Relaxed structures from a DFT study of the reaction Ti-O + H2 → Ti-H + H-O of one molecule with one Ti-O bond in amorphous TiO2

They can include metastable forms, forms that only their symmetry keeps from distorting, and reference structures, such as a clean host or a free molecule. Many lattices were held, and may come from another functional. Learned potentials proposed many of the starting structures, and made any amorphous part.

A cell of the film with the gas or its products, at a minimum along the reaction's path (2 H, 72 O and 36 Ti atoms), relaxed in r2SCAN+rVV10:
110
Lattice="10.4854 0.1051 0.0141 0.1136 10.9797 0.2415 0.0164 0.2388 10.7109" pbc="T T T"
O 7.153 3.542 0.108
Ti 5.481 0.371 0.186
O 10.288 3.587 0.258
O 5.925 7.757 0.259
O 4.716 3.227 0.647
O 0.323 7.077 0.565
Ti 2.497 10.608 0.83
O 3.75 0.931 0.922
O 2.336 4.062 0.864
Ti 7.396 8.97 0.938
Ti 3.928 5.021 1.16
O 3.552 6.803 1.151
O 6.567 1.29 1.306
Ti 9.935 10.96 1.437
Ti 4.617 8.197 1.637
O 9.616 1.629 1.817
Ti 6.574 3.26 1.83
O 5.734 9.869 1.773
O 0.11 5.17 2.013
O 8.237 10.374 1.957
O 8.19 7.654 2.074
O 3.018 9.259 2.126
Ti 9.885 3.453 2.192
O 5.592 4.87 2.238
O 1.204 0.11 2.27
Ti 10.156 7.158 2.368
O 8.194 3.823 2.545
O 10.415 9.134 2.507
Ti 6.83 0.281 3.029
O 5.567 7.41 2.973
O 3.251 5.067 3.212
O 1.453 7.304 3.338
O 6.203 2.231 3.392
Ti 1.483 9.271 3.448
O 0.568 2.831 3.65
Ti 1.854 1.383 3.737
O 3.433 2.147 3.731
O 9.189 6.48 3.827
Ti 5.046 5.674 3.854
Ti 7.454 7.538 3.885
O 7.035 9.344 4.1
O 8.16 0.617 4.205
O 5.317 0.198 4.4
Ti 2.251 6.031 4.397
O 2.455 10.586 4.605
Ti 4.987 2.138 4.799
O 6.623 6.048 4.781
O 0.705 5.228 4.876
O 3.895 6.792 4.873
H 9.356 4.321 5.004
O 5.12 4.127 5.114
O 0.643 9.053 5.199
O 1.433 1.515 5.585
Ti 0.481 3.455 5.604
O 8.369 7.76 5.573
Ti 9.428 6.008 5.655
Ti 6.152 9.862 5.752
O 6.724 1.891 5.934
Ti 8.421 0.874 6.042
O 5.284 8.421 5.969
O 9.365 2.528 6.192
Ti 1.602 10.568 6.283
H 8.687 3.211 6.354
O 2.162 3.718 6.371
Ti 9.611 8.935 6.382
Ti 6.134 4.945 6.489
O 10.209 10.937 6.508
O 4.281 1.906 6.575
O 2.332 6.391 6.608
O 7.87 9.961 6.595
O 7.988 5.179 6.693
O 10.289 7.249 6.825
Ti 3.828 7.497 6.755
O 2.85 9.121 6.845
O 10.346 4.845 7.163
O 5.167 6.159 7.354
Ti 2.503 2.296 7.451
O 2.408 0.269 7.621
Ti 5.944 1.602 7.621
O 5.383 10.643 7.628
O 6.035 3.588 7.801
O 7.677 0.788 7.903
Ti 1.08 6.132 7.951
O 0.808 2.259 8.221
O 9.656 9.275 8.273
Ti 3.838 9.952 8.365
Ti 8.732 4.963 8.479
O 6.989 8.303 8.51
O 4.287 8.093 8.57
O 1.348 7.839 8.816
Ti 7.886 9.87 8.759
O 8.846 3.263 8.853
O 3.314 2.954 9
O 7.041 5.611 9.109
Ti 5.831 7.092 9.24
O 1.833 5.325 9.384
O 9.894 6.04 9.409
O 5.612 1.844 9.488
Ti 10.245 2.322 9.692
Ti 5.8 3.985 9.713
Ti 0.185 8.629 9.873
O 4.796 5.57 10.137
O 9.473 0.763 10.153
O 3.806 10.283 10.215
O 6.78 10.44 10.201
O 8.784 9.069 10.458
O 1.522 1.595 10.704
Ti 2.998 2.731 10.754
Ti 0.652 5.412 10.799
O 0.998 9.989 10.806

A cell of the film after the reaction (2 H, 72 O and 36 Ti atoms), relaxed in r2SCAN+rVV10:
110
Lattice="10.4854 0.1051 0.0141 0.1136 10.9797 0.2415 0.0164 0.2388 10.7109" pbc="T T T"
Ti 5.472 0.357 0.167
O 10.258 3.602 0.245
O 5.931 7.754 0.257
O 4.723 3.223 0.643
O 0.318 7.07 0.565
Ti 2.504 10.597 0.844
O 3.751 0.926 0.924
O 2.336 4.06 0.854
Ti 7.404 8.97 0.929
Ti 3.93 5.024 1.149
O 3.555 6.802 1.151
O 6.56 1.277 1.292
Ti 9.943 10.943 1.439
Ti 4.623 8.197 1.64
O 9.634 1.628 1.788
Ti 6.559 3.249 1.811
O 5.739 9.865 1.767
O 0.12 5.154 2.015
O 8.242 10.374 1.952
O 8.188 7.655 2.069
O 3.026 9.252 2.132
Ti 9.874 3.449 2.194
O 5.59 4.87 2.228
O 1.199 0.094 2.276
Ti 10.159 7.141 2.376
O 8.183 3.813 2.525
O 10.414 9.117 2.518
Ti 6.817 0.281 3.01
O 5.566 7.41 2.974
O 3.248 5.053 3.218
O 1.454 7.277 3.331
O 6.186 2.228 3.37
Ti 1.485 9.251 3.456
O 3.413 2.146 3.735
O 0.508 2.799 3.688
Ti 1.842 1.372 3.753
O 9.174 6.452 3.812
Ti 5.044 5.658 3.856
Ti 7.454 7.54 3.872
O 7.034 9.36 4.089
O 8.18 0.655 4.173
O 5.306 0.191 4.376
Ti 2.241 6.008 4.404
O 2.459 10.581 4.602
Ti 4.981 2.133 4.796
O 6.633 6.044 4.77
O 0.683 5.208 4.874
O 3.892 6.784 4.865
O 5.14 4.12 5.104
H 9.284 4.292 5.088
O 0.684 9.01 5.196
O 8.399 7.796 5.525
O 1.449 1.499 5.604
Ti 0.434 3.436 5.624
Ti 9.427 6.015 5.654
Ti 6.157 9.868 5.741
O 6.691 1.838 5.902
Ti 8.421 0.907 5.993
O 5.31 8.41 5.968
Ti 1.611 10.551 6.284
O 9.398 2.477 6.353
O 2.122 3.713 6.384
Ti 9.624 8.945 6.369
Ti 6.171 4.951 6.481
O 10.222 10.891 6.464
O 4.274 1.917 6.575
O 2.336 6.385 6.602
O 7.876 9.985 6.583
Ti 3.846 7.488 6.744
O 7.977 5.361 6.759
O 10.291 7.254 6.827
O 2.873 9.108 6.843
O 10.333 4.848 7.172
H 9.206 2.762 7.312
O 5.171 6.134 7.346
Ti 2.503 2.289 7.443
O 2.418 0.253 7.628
Ti 5.955 1.595 7.615
O 5.385 10.64 7.627
O 6.09 3.58 7.79
O 7.685 0.808 7.894
Ti 1.079 6.132 7.935
O 0.823 2.226 8.257
O 9.658 9.282 8.271
Ti 3.845 9.943 8.366
Ti 8.725 4.982 8.49
O 6.998 8.304 8.504
O 4.297 8.079 8.567
Ti 7.893 9.88 8.741
O 8.898 3.233 8.763
O 1.351 7.839 8.816
O 3.31 2.955 9
O 7.04 5.607 9.148
Ti 5.84 7.099 9.246
O 1.818 5.322 9.378
O 9.878 6.057 9.408
O 5.594 1.838 9.478
Ti 10.279 2.304 9.738
Ti 5.801 3.981 9.698
Ti 0.188 8.627 9.87
O 9.481 0.751 10.149
O 4.788 5.564 10.129
O 3.816 10.272 10.225
O 6.784 10.439 10.19
O 8.789 9.072 10.454
O 1.522 1.599 10.723
Ti 3.009 2.729 10.753
O 7.176 3.744 10.793
Ti 0.65 5.415 10.796
O 1.002 9.984 10.816

A cell of the film with the gas or its products, at a minimum along the reaction's path (2 H, 72 O and 36 Ti atoms), relaxed in r2SCAN+rVV10:
110
Lattice="10.4854 0.1051 0.0141 0.1136 10.9797 0.2415 0.0164 0.2388 10.7109" pbc="T T T"
O 7.18 3.606 0.123
Ti 5.55 0.411 0.21
O 5.922 7.745 0.216
O 10.344 3.516 0.267
O 4.746 3.197 0.619
O 0.271 7.03 0.575
O 2.391 4.11 0.76
Ti 2.51 10.543 0.797
O 3.771 0.885 0.861
Ti 7.383 8.948 0.918
Ti 3.979 5.04 1.044
O 3.543 6.783 1.169
O 6.643 1.315 1.304
Ti 9.944 10.917 1.421
Ti 4.61 8.207 1.608
O 5.726 9.864 1.729
O 9.653 1.588 1.824
H 1.646 2.019 1.79
Ti 6.58 3.288 1.843
O 8.246 10.35 1.942
O 0.116 5.107 2.019
H 1.986 2.629 2.1
O 8.159 7.634 2.067
O 3.005 9.209 2.126
O 5.547 4.875 2.239
Ti 9.895 3.389 2.251
Ti 10.126 7.086 2.393
O 10.402 9.061 2.519
O 1.306 11.011 2.483
O 8.208 3.789 2.593
O 5.533 7.425 2.954
Ti 6.885 0.289 3.051
O 3.158 4.975 3.306
O 6.167 2.246 3.366
O 1.364 7.2 3.417
Ti 1.461 9.208 3.458
Ti 1.833 1.357 3.736
O 3.424 2.1 3.781
O 0.48 2.766 3.776
Ti 4.948 5.695 3.844
O 9.093 6.413 3.838
Ti 7.413 7.538 3.868
O 7.032 9.36 4.085
O 8.197 0.681 4.167
O 5.351 0.203 4.413
Ti 2.142 5.89 4.472
O 2.417 10.562 4.593
Ti 4.994 2.139 4.797
O 6.522 6.098 4.781
O 3.772 6.817 4.81
O 0.465 5.067 4.859
O 5.106 4.132 5.098
O 0.615 9.049 5.203
O 8.38 7.814 5.531
O 1.507 1.495 5.625
Ti 9.417 6.12 5.712
Ti 0.507 3.353 5.764
Ti 6.168 9.867 5.758
O 6.706 1.904 5.909
O 5.243 8.436 5.929
Ti 8.472 1.093 6.02
O 9.372 2.621 6.004
O 2.25 3.717 6.341
Ti 1.597 10.566 6.296
Ti 6.146 4.942 6.444
Ti 9.581 9.036 6.381
O 10.224 10.968 6.505
O 4.3 1.889 6.585
O 8.014 5.223 6.595
O 2.267 6.369 6.571
O 7.876 10.02 6.588
Ti 3.806 7.485 6.695
O 2.827 9.101 6.848
O 10.231 7.304 6.865
O 10.337 4.872 7.162
O 5.146 6.148 7.288
Ti 2.564 2.283 7.42
O 2.424 0.255 7.646
Ti 5.978 1.605 7.615
O 5.406 10.635 7.648
O 6.075 3.587 7.779
O 7.72 0.85 7.893
Ti 1.054 6.161 7.972
O 0.798 2.324 8.089
O 9.657 9.33 8.28
Ti 3.841 9.921 8.349
Ti 8.735 4.919 8.419
O 4.288 8.058 8.523
O 6.996 8.328 8.466
Ti 7.887 9.928 8.725
O 1.326 7.842 8.831
O 8.864 3.242 8.86
O 3.351 2.959 8.976
O 7.047 5.608 9.027
Ti 5.859 7.112 9.17
O 1.81 5.314 9.349
O 9.866 5.977 9.414
O 5.655 1.865 9.482
Ti 10.294 2.304 9.638
Ti 5.849 3.97 9.69
Ti 0.148 8.607 9.898
O 9.496 0.776 10.139
O 4.814 5.559 10.081
O 3.746 10.151 10.207
O 6.794 10.463 10.186
O 8.763 9.053 10.438
O 1.572 1.533 10.57
Ti 3.037 2.712 10.708
Ti 0.64 5.361 10.797
O 0.951 9.954 10.84

A cell of the film after the reaction (2 H, 72 O and 36 Ti atoms), relaxed in r2SCAN+rVV10:
110
Lattice="10.4854 0.1051 0.0141 0.1136 10.9797 0.2415 0.0164 0.2388 10.7109" pbc="T T T"
O 7.134 3.566 0.105
Ti 5.515 0.374 0.187
O 10.421 3.457 0.237
O 5.921 7.719 0.205
Ti 2.865 2.379 0.282
O 4.669 3.204 0.598
O 0.26 7.01 0.595
Ti 2.46 10.492 0.761
O 3.736 0.852 0.92
Ti 4.132 5.111 0.899
Ti 7.38 8.911 0.903
O 2.357 4.259 1.037
O 3.555 6.768 1.223
O 6.586 1.294 1.296
Ti 9.92 10.84 1.379
Ti 4.617 8.218 1.63
O 9.619 1.525 1.747
O 5.712 9.844 1.722
H 1.866 2.209 1.915
Ti 6.572 3.268 1.861
O 8.215 10.321 1.929
H 2.264 4.284 2.029
O 10.529 5.175 2.017
O 8.138 7.607 2.084
O 2.999 9.175 2.121
Ti 9.917 3.304 2.2
O 5.531 4.904 2.208
Ti 10.101 7.066 2.413
O 1.262 10.936 2.422
O 8.21 3.726 2.539
O 10.368 9.023 2.513
Ti 6.873 0.281 3.046
O 5.534 7.432 2.971
O 6.154 2.25 3.367
O 1.329 7.18 3.429
Ti 1.456 9.204 3.433
O 3.092 4.923 3.451
Ti 1.847 1.385 3.551
O 0.475 2.754 3.716
O 3.453 2.111 3.767
Ti 4.903 5.699 3.849
O 9.083 6.383 3.86
Ti 7.411 7.528 3.888
O 8.194 0.687 4.147
O 7.054 9.357 4.09
O 5.356 0.195 4.412
O 2.409 10.585 4.51
Ti 2.113 5.932 4.553
Ti 4.957 2.137 4.804
O 6.502 6.077 4.768
O 3.771 6.861 4.798
O 0.481 5.029 4.885
O 5.092 4.133 5.098
O 0.633 9.065 5.192
O 1.512 1.52 5.552
O 8.395 7.794 5.558
Ti 9.434 6.092 5.728
Ti 0.542 3.287 5.753
Ti 6.195 9.872 5.763
O 6.705 1.891 5.904
O 5.298 8.424 5.931
Ti 8.485 1.089 5.998
O 9.373 2.626 5.976
Ti 1.609 10.628 6.225
Ti 6.148 4.941 6.43
Ti 9.617 9.018 6.377
O 2.21 3.715 6.501
O 10.232 10.974 6.489
O 4.285 1.914 6.614
O 8.016 5.197 6.592
O 2.317 6.345 6.606
O 7.91 10.023 6.586
Ti 3.827 7.523 6.693
O 10.302 7.273 6.839
O 2.856 9.121 6.805
O 10.334 4.843 7.193
O 5.193 6.174 7.277
O 2.424 0.252 7.622
Ti 5.969 1.603 7.587
Ti 2.553 2.273 7.557
O 5.412 10.643 7.625
O 6.063 3.583 7.774
O 7.733 0.853 7.888
Ti 1.092 6.073 7.988
O 0.73 2.225 8.084
O 9.689 9.305 8.272
Ti 3.85 9.939 8.333
Ti 8.728 4.884 8.416
O 4.311 8.081 8.507
O 7.033 8.364 8.452
Ti 7.946 9.977 8.732
O 1.351 7.758 8.832
O 8.839 3.214 8.886
O 7.078 5.614 9.03
Ti 5.925 7.137 9.111
O 3.19 2.855 9.178
O 1.823 5.255 9.438
O 9.86 5.981 9.407
O 5.625 1.847 9.467
Ti 10.261 2.224 9.628
Ti 5.821 3.884 9.677
Ti 0.146 8.525 9.869
O 4.812 5.55 9.959
O 9.46 0.666 10.077
O 3.785 10.184 10.195
O 6.799 10.456 10.182
O 8.767 9.016 10.442
O 1.518 1.381 10.547
Ti 0.571 5.368 10.795
O 0.95 9.856 10.81

A cell of the film with the gas or its products, at a minimum along the reaction's path (2 H, 72 O and 36 Ti atoms), relaxed in r2SCAN+rVV10:
110
Lattice="10.4854 0.1051 0.0141 0.1136 10.9797 0.2415 0.0164 0.2388 10.7109" pbc="T T T"
Ti 5.486 0.346 0.209
O 10.331 3.476 0.179
O 5.885 7.7 0.24
Ti 2.882 2.408 0.283
O 0.355 7.024 0.598
O 4.669 3.144 0.683
Ti 2.465 10.485 0.714
O 3.725 0.792 0.922
O 2.319 4.148 0.858
Ti 7.362 8.913 0.935
Ti 3.947 5.014 1.022
O 6.558 1.263 1.323
O 3.525 6.73 1.301
Ti 9.926 10.864 1.399
Ti 4.614 8.159 1.659
O 5.707 9.808 1.741
Ti 6.491 3.234 1.84
O 9.615 1.528 1.885
H 2.033 2.117 1.894
O 8.219 10.325 1.935
O 10.501 5.198 1.988
O 2.979 9.155 2.047
Ti 9.811 3.34 2.058
O 8.149 7.595 2.089
O 5.457 4.828 2.285
Ti 10.103 7.069 2.407
O 1.269 10.932 2.375
O 8.149 3.793 2.455
O 10.369 9.027 2.466
O 5.556 7.385 2.995
Ti 6.899 0.272 3.067
H 1.313 3.696 3.312
O 6.252 2.235 3.411
Ti 1.458 9.201 3.397
Ti 1.98 1.315 3.497
O 0.693 2.952 3.48
O 3.065 4.906 3.501
O 1.3 7.186 3.458
O 3.545 2.081 3.777
Ti 4.904 5.662 3.887
O 9.103 6.369 3.874
Ti 7.413 7.497 3.902
O 7.06 9.33 4.084
O 8.235 0.625 4.184
O 5.395 0.186 4.425
O 2.492 10.535 4.447
Ti 2.113 5.939 4.585
Ti 5.037 2.137 4.837
O 6.516 6.044 4.803
O 3.763 6.875 4.798
O 0.498 5.002 4.987
O 5.107 4.113 5.145
O 0.592 9.171 5.131
O 1.408 1.479 5.365
O 8.385 7.785 5.57
Ti 9.431 6.101 5.739
O 9.408 2.625 5.842
Ti 6.212 9.841 5.759
O 6.758 1.894 5.935
O 5.338 8.378 5.948
Ti 8.518 1.089 5.997
Ti 0.553 3.346 6.07
Ti 1.602 10.674 6.164
O 2.352 3.639 6.418
Ti 9.612 9.042 6.375
Ti 6.156 4.936 6.481
O 4.353 1.879 6.635
O 2.339 6.331 6.628
O 7.902 10.003 6.591
O 10.243 10.97 6.595
O 8.024 5.244 6.675
Ti 3.836 7.525 6.683
O 10.357 7.319 6.757
O 2.874 9.139 6.763
O 10.341 4.895 7.276
O 5.154 6.136 7.315
O 2.44 0.307 7.56
Ti 6.044 1.571 7.642
Ti 2.704 2.295 7.59
O 5.452 10.611 7.633
O 6.08 3.56 7.811
O 7.761 0.817 7.915
O 0.768 2.353 7.918
Ti 1.092 6.203 7.999
O 9.618 9.231 8.277
Ti 3.843 9.945 8.281
Ti 8.699 4.947 8.501
O 4.278 8.082 8.508
O 6.974 8.295 8.482
Ti 7.872 9.888 8.727
O 8.873 3.236 8.822
O 1.355 7.871 8.808
O 3.312 2.973 9.146
O 7.013 5.601 9.088
Ti 5.83 7.091 9.18
O 1.817 5.339 9.386
O 9.847 6.062 9.447
O 5.595 1.8 9.484
Ti 10.301 2.269 9.553
Ti 5.722 3.892 9.692
Ti 0.117 8.537 9.893
O 9.467 0.801 10.139
O 4.74 5.526 10.076
O 3.74 10.193 10.131
O 6.77 10.417 10.196
O 1.545 1.449 10.44
O 8.752 9.038 10.456
O 7.089 3.75 10.789
Ti 0.636 5.384 10.807
O 0.886 9.921 10.778

A cell of the film after the reaction (2 H, 72 O and 36 Ti atoms), relaxed in r2SCAN+rVV10:
110
Lattice="10.4854 0.1051 0.0141 0.1136 10.9797 0.2415 0.0164 0.2388 10.7109" pbc="T T T"
Ti 0.779 5.202 0.12
Ti 5.387 0.267 0.194
O 5.916 7.743 0.299
Ti 2.786 2.39 0.357
O 0.512 7.018 0.698
Ti 2.433 10.468 0.721
O 4.589 3.103 0.758
O 2.339 4.197 0.869
O 3.631 0.807 1.023
O 9.675 1.578 0.97
Ti 3.999 5.037 1.021
Ti 7.381 8.915 0.991
Ti 9.89 10.688 1.139
O 6.469 1.228 1.305
O 3.553 6.75 1.297
Ti 4.618 8.168 1.716
Ti 6.433 3.186 1.753
Ti 9.839 3.317 1.847
O 5.719 9.817 1.812
H 1.78 2.23 1.897
O 8.247 10.381 1.948
O 10.479 5.133 1.988
O 2.955 9.159 2.084
O 8.15 7.582 2.151
O 8.174 3.621 2.265
O 5.518 4.84 2.252
O 1.125 10.918 2.315
Ti 10.124 7.015 2.46
O 10.351 8.956 2.453
Ti 6.837 0.281 3.048
O 5.573 7.393 3.042
O 6.178 2.253 3.381
O 0.131 2.411 3.378
Ti 1.403 9.203 3.384
Ti 1.848 1.34 3.503
O 3.142 4.909 3.472
O 1.29 7.147 3.526
O 3.445 2.125 3.778
Ti 4.933 5.634 3.893
O 9.128 6.343 3.932
Ti 7.425 7.506 3.959
O 8.219 0.708 4.137
O 7.106 9.36 4.108
H 10.036 2.504 4.204
O 5.385 0.194 4.436
O 2.415 10.596 4.396
Ti 2.132 5.856 4.588
Ti 4.953 2.163 4.789
O 6.58 5.994 4.814
O 3.798 6.829 4.808
O 0.531 4.891 5.054
O 0.568 9.216 5.128
O 5.106 4.115 5.172
O 1.394 1.518 5.384
O 8.389 7.772 5.637
O 9.454 2.627 5.762
Ti 9.477 6.083 5.784
Ti 6.231 9.858 5.791
Ti 8.481 1.111 5.943
O 6.737 1.941 5.913
O 5.429 8.344 5.917
Ti 1.583 10.712 6.169
Ti 0.55 3.357 6.36
Ti 9.616 9.041 6.403
O 2.361 3.608 6.545
Ti 6.221 4.941 6.492
O 4.309 1.895 6.633
O 2.421 6.316 6.63
O 7.939 10.065 6.591
O 10.239 10.99 6.636
O 10.458 7.324 6.686
Ti 3.9 7.54 6.668
O 2.954 9.162 6.7
O 8.092 5.233 6.795
O 5.309 6.178 7.348
O 10.401 4.942 7.416
O 2.416 0.297 7.588
Ti 5.981 1.609 7.591
O 5.402 10.631 7.58
Ti 2.708 2.266 7.709
O 7.707 0.889 7.889
O 6.024 3.586 7.86
O 0.753 2.358 8.024
Ti 1.195 6.291 8.032
O 9.637 9.133 8.308
Ti 3.853 9.937 8.285
O 4.339 8.109 8.489
Ti 8.804 5.036 8.649
O 7.036 8.515 8.616
O 8.833 3.233 8.848
O 1.496 7.987 8.776
Ti 8.084 10.121 8.862
O 3.349 3.037 9.226
O 7.282 5.861 9.195
Ti 5.99 7.218 9.19
O 5.461 1.682 9.448
O 1.96 5.438 9.383
O 10.018 6.374 9.415
Ti 10.112 2.173 9.64
O 9.403 0.482 9.708
Ti 5.467 3.752 9.681
Ti 0.148 8.364 9.872
O 4.808 5.499 10.084
O 3.818 10.24 10.182
O 6.828 10.454 10.274
O 1.555 1.412 10.386
O 8.89 9.132 10.637
O 6.925 3.698 10.667
O 10.382 3.929 10.674
O 0.912 9.834 10.755

A cell of the film with the gas or its products, at a minimum along the reaction's path (2 H, 72 O and 36 Ti atoms), relaxed in r2SCAN+rVV10:
110
Lattice="10.6624 0.0997 0.0212 0.0999 10.5433 0.1123 0.0217 0.1179 11.0755" pbc="T T T"
O 8.015 9.876 0.148
Ti 6.985 3.568 0.177
O 7.498 5.642 0.329
O 0.294 9.096 0.392
O 3.128 9.198 0.517
Ti 9.135 6.409 0.574
Ti 5.03 8.803 0.935
O 9.694 1.12 0.993
O 10.258 5.057 1.049
Ti 9.799 2.904 1.231
Ti 9.383 9.913 1.335
O 5.558 3.866 1.516
Ti 1.624 8.579 1.623
Ti 1.413 4.929 1.677
O 9.107 7.859 1.735
Ti 4.679 5.552 1.841
O 1.49 6.828 1.811
O 0.91 3.015 1.897
O 8.015 3.498 1.882
O 5.988 9.797 2.066
O 4.428 7.474 2.289
O 3.257 4.934 2.723
O 0.317 9.14 2.948
O 2.716 9.366 3.01
Ti 6.579 3.452 3.12
O 8.704 10.037 3.107
O 4.273 1.018 3.175
O 9.656 2.286 3.349
O 6.089 5.487 3.333
O 6.952 1.639 3.409
Ti 5.784 0.123 3.545
O 0.784 4.698 3.544
O 9.064 6.041 3.535
O 1.81 1.303 3.624
Ti 9.422 8.009 3.589
Ti 0.655 2.798 3.846
Ti 3.717 8.099 3.967
Ti 8.645 0.904 4.3
O 4.806 3.265 4.297
O 7.698 7.842 4.345
Ti 1.395 10.135 4.369
O 5.167 8.985 4.456
Ti 7.428 5.927 4.599
Ti 3.509 1.702 4.67
O 7.55 3.926 4.661
O 0.109 7.237 4.791
O 10.351 0.297 4.907
Ti 3.735 4.59 4.888
Ti 10.378 5.519 4.901
O 3.78 6.544 5.002
O 7.22 10.287 5.124
O 2.442 3.297 5.167
H 9.694 9.264 5.192
O 2.204 8.621 5.266
O 10.468 3.572 5.528
H 9.283 8.717 5.505
O 4.833 0.842 5.654
Ti 6.715 8.64 5.821
O 2.219 0.583 5.889
O 8.793 5.518 6.009
O 6.306 6.695 5.982
O 1.248 5.504 6.126
O 8.417 1.611 6.152
Ti 8.439 3.595 6.359
Ti 1.331 7.447 6.524
O 4.488 4.758 6.614
Ti 4.611 6.897 6.916
O 5.166 8.727 6.987
O 8.131 8.879 7.038
Ti 0.958 3.977 7.256
Ti 5.016 0.321 7.388
O 7.053 3.806 7.375
O 2.814 6.94 7.517
Ti 1.532 0.395 7.581
O 10.444 7.222 7.578
O 1.213 9.133 7.635
Ti 8.628 0.243 7.657
O 10.355 1.075 7.839
O 9.817 3.758 7.923
O 5.059 2.089 8.037
O 1.801 2.474 8.032
Ti 5.299 3.823 8.116
O 6.75 10.532 8.315
Ti 8.925 7.718 8.368
O 3.525 10.589 8.365
O 1.454 4.919 8.697
O 4.809 6.473 8.721
O 7.416 6.776 8.762
O 9.533 9.441 8.924
O 8.306 1.348 9.134
O 3.713 4.188 9.142
Ti 9.812 2.503 9.259
Ti 3.025 6 9.539
Ti 0.645 8.723 9.571
O 1.513 10.423 9.702
O 6.183 4.424 9.754
Ti 2.225 3.25 9.857
O 1.912 7.46 9.915
Ti 6.818 0.459 10.142
Ti 6.231 6.394 10.053
O 9.758 7.303 10.138
Ti 3.205 0.148 10.168
O 0.481 2.675 10.416
O 5.162 10.287 10.512
O 3.12 1.858 10.629
O 8.788 3.381 10.617
O 6.515 1.961 11.034
O 2.195 4.755 11.092
O 4.37 6.079 11.124
O 6.179 7.943 11.061

A cell of the film after the reaction (2 H, 72 O and 36 Ti atoms), relaxed in r2SCAN+rVV10:
110
Lattice="10.6624 0.0997 0.0212 0.0999 10.5433 0.1123 0.0217 0.1179 11.0755" pbc="T T T"
Ti 7.009 3.582 0.228
O 7.465 5.646 0.364
O 0.259 9.078 0.373
O 3.094 9.206 0.54
Ti 9.103 6.416 0.632
O 9.667 1.122 0.798
Ti 4.995 8.797 0.895
O 10.254 5.075 1.054
Ti 9.229 9.924 1.058
Ti 9.806 2.875 1.167
O 5.574 3.851 1.546
O 8.981 7.96 1.646
Ti 1.414 4.949 1.667
Ti 1.557 8.609 1.655
O 0.911 3.029 1.846
O 1.475 6.852 1.791
O 8.045 3.482 1.88
Ti 4.687 5.538 1.856
O 5.925 9.831 1.993
O 4.439 7.475 2.285
O 3.231 4.943 2.665
O 8.585 10.118 2.822
O 0.309 9.093 3.044
O 2.707 9.38 3.033
Ti 6.592 3.405 3.144
O 9.692 2.151 3.251
O 6.101 5.494 3.343
O 4.262 0.981 3.361
O 6.937 1.628 3.422
Ti 5.794 0.104 3.489
O 0.75 4.74 3.518
O 9.113 6.204 3.531
Ti 9.263 8.264 3.505
O 1.832 1.397 3.719
Ti 0.577 2.777 3.753
Ti 3.727 8.089 3.953
O 7.542 7.906 4.246
Ti 8.687 0.646 4.307
O 4.787 3.284 4.306
Ti 1.433 10.136 4.43
Ti 7.45 5.977 4.545
O 5.109 9.033 4.485
O 7.598 3.945 4.623
Ti 3.477 1.743 4.814
H 9.115 9.492 4.773
Ti 10.351 5.565 4.9
O 10.442 0.316 4.976
Ti 3.824 4.61 5.03
O 3.868 6.533 5.039
O 7.124 10.317 5.127
O 10.33 7.657 5.229
O 2.158 8.505 5.237
O 10.458 3.628 5.445
O 2.488 3.384 5.453
O 2.276 0.5 5.902
O 4.808 1.08 5.939
H 9.639 7.935 5.886
Ti 6.765 8.639 5.852
O 8.794 5.524 5.979
O 6.371 6.702 5.999
O 8.463 1.578 6.12
O 1.164 5.633 6.059
Ti 8.46 3.539 6.295
Ti 1.384 7.492 6.632
O 4.613 4.731 6.697
O 8.371 8.729 6.841
Ti 4.693 6.854 6.939
O 5.194 8.718 6.995
Ti 1.074 3.93 7.125
O 7.083 3.718 7.34
Ti 5.046 0.229 7.469
O 2.874 6.927 7.513
Ti 8.665 0.269 7.629
Ti 1.54 0.417 7.622
O 1.225 9.149 7.634
O 9.898 3.759 7.826
O 10.383 1.096 7.876
O 10.591 7.241 7.888
O 1.848 2.43 8.005
Ti 5.408 3.663 8.244
O 6.876 10.354 8.186
Ti 8.937 7.732 8.41
O 3.506 10.616 8.382
O 5.365 1.881 8.487
O 1.566 4.88 8.558
O 4.814 6.496 8.762
O 7.407 6.82 8.764
O 9.509 9.457 8.928
O 8.244 1.449 9.011
O 3.783 4.115 9.143
Ti 9.787 2.57 9.206
Ti 3.054 5.967 9.536
Ti 0.632 8.626 9.535
O 6.241 4.42 9.738
O 1.492 10.38 9.694
Ti 2.236 3.245 9.834
O 1.95 7.427 9.91
Ti 6.677 0.614 9.966
Ti 6.235 6.41 10.072
Ti 3.15 0.139 10.185
O 9.715 7.319 10.207
O 0.474 2.724 10.35
O 5.122 10.257 10.426
O 8.784 3.437 10.58
O 3.068 1.848 10.662
O 2.176 4.773 11.027
O 7.885 10.062 10.995
O 6.519 1.988 11.083
O 4.397 6.044 11.129
O 6.179 7.947 11.058
